Relaxed structures: R-3m GeSb2Te4(0001) on R-3m RbPrSe2(0001)

2 cells of GeSb2Te4(0001) on 2 of RbPrSe2(0001), with [1-210] along [11-20]; the film is strained by +2.8% and +2.8% in the plane and −3.3% along its normal. The learned potential PET-MAD placed the film on the substrate, for up to three pairs of terminations. DFT then relaxed up to 6 Å on each side of the interface, with the rest of the substrate held and the rest of the film rigid, and the same atoms of each slab alone.

The interface (4 Ge, 6 Pr, 6 Rb, 8 Sb, 12 Se and 16 Te atoms), relaxed in r2SCAN+rVV10:
52
Lattice="-2.1889 3.7913 0 -6.5667 -3.7913 0 0 0 64" pbc="T T F"
Rb -4.407 -0.019 7.111
Se -2.195 -1.266 9.135
Se -6.57 -1.265 9.17
Pr -4.399 -2.538 10.8
Pr -2.173 1.273 10.769
Se -4.378 0 12.427
Se 0 0 12.427
Rb -6.567 -1.264 14.765
Rb -2.189 -1.264 14.765
Se -4.378 -2.527 17.104
Se -2.189 1.264 17.104
Pr -4.378 0 18.726
Pr 0 0 18.726
Se -6.567 -1.264 20.349
Se -2.189 -1.264 20.349
Rb -4.378 -2.527 22.688
Rb -2.189 1.264 22.688
Se -6.554 -3.774 24.995
Se -4.392 0 24.991
Pr -2.174 -1.245 26.61
Pr -6.586 -1.264 26.654
Se -4.373 -2.511 28.226
Se -2.197 1.269 28.207
Rb -4.369 0.026 30.319
Te -6.641 -1.249 33.13
Te -2.243 -1.245 33.17
Sb -4.487 0.017 34.816
Sb -0.061 0.044 34.815
Te -4.441 -2.51 36.724
Te -2.244 1.288 36.722
Ge -6.63 -1.214 38.391
Ge -2.252 -1.214 38.391
Te -4.441 0.027 40.044
Te -0.063 0.027 40.044
Sb -4.439 -2.481 41.996
Sb -2.25 1.311 41.996
Te -6.629 -1.235 43.637
Te -2.251 -1.235 43.637
Te -4.439 0.024 46.436
Te -0.062 0.024 46.436
Sb -4.441 -2.486 48.081
Sb -2.252 1.305 48.081
Te -6.63 -1.24 50.032
Te -2.252 -1.24 50.032
Ge -4.441 0.05 51.691
Ge -0.063 0.05 51.691
Te -4.444 -2.503 53.318
Te -2.255 1.288 53.318
Sb -6.633 -1.219 55.285
Sb -2.256 -1.219 55.285
Te -4.442 0.024 56.928
Te -0.064 0.024 56.928

The strained slab of R-3m GeSb2Te4(0001) alone (4 Ge, 8 Sb and 16 Te atoms), relaxed in r2SCAN+rVV10:
28
Lattice="-2.1889 3.7913 0 -6.5667 -3.7913 0 0 0 38.4" pbc="T T F"
Te -6.642 -1.246 7.295
Te -2.264 -1.246 7.295
Sb -4.462 0.036 8.946
Sb -0.084 0.036 8.946
Te -4.447 -2.509 10.894
Te -2.258 1.282 10.894
Ge -6.638 -1.216 12.548
Ge -2.26 -1.216 12.548
Te -4.449 0.025 14.201
Te -0.071 0.025 14.201
Sb -4.447 -2.483 16.153
Sb -2.258 1.308 16.153
Te -6.637 -1.237 17.794
Te -2.26 -1.237 17.794
Te -4.448 0.022 20.593
Te -0.07 0.022 20.593
Sb -4.449 -2.488 22.238
Sb -2.26 1.303 22.238
Te -6.638 -1.242 24.189
Te -2.26 -1.242 24.189
Ge -4.449 0.047 25.849
Ge -0.071 0.047 25.849
Te -4.452 -2.506 27.475
Te -2.263 1.286 27.475
Sb -6.642 -1.221 29.442
Sb -2.264 -1.221 29.442
Te -4.451 0.021 31.085
Te -0.073 0.021 31.085
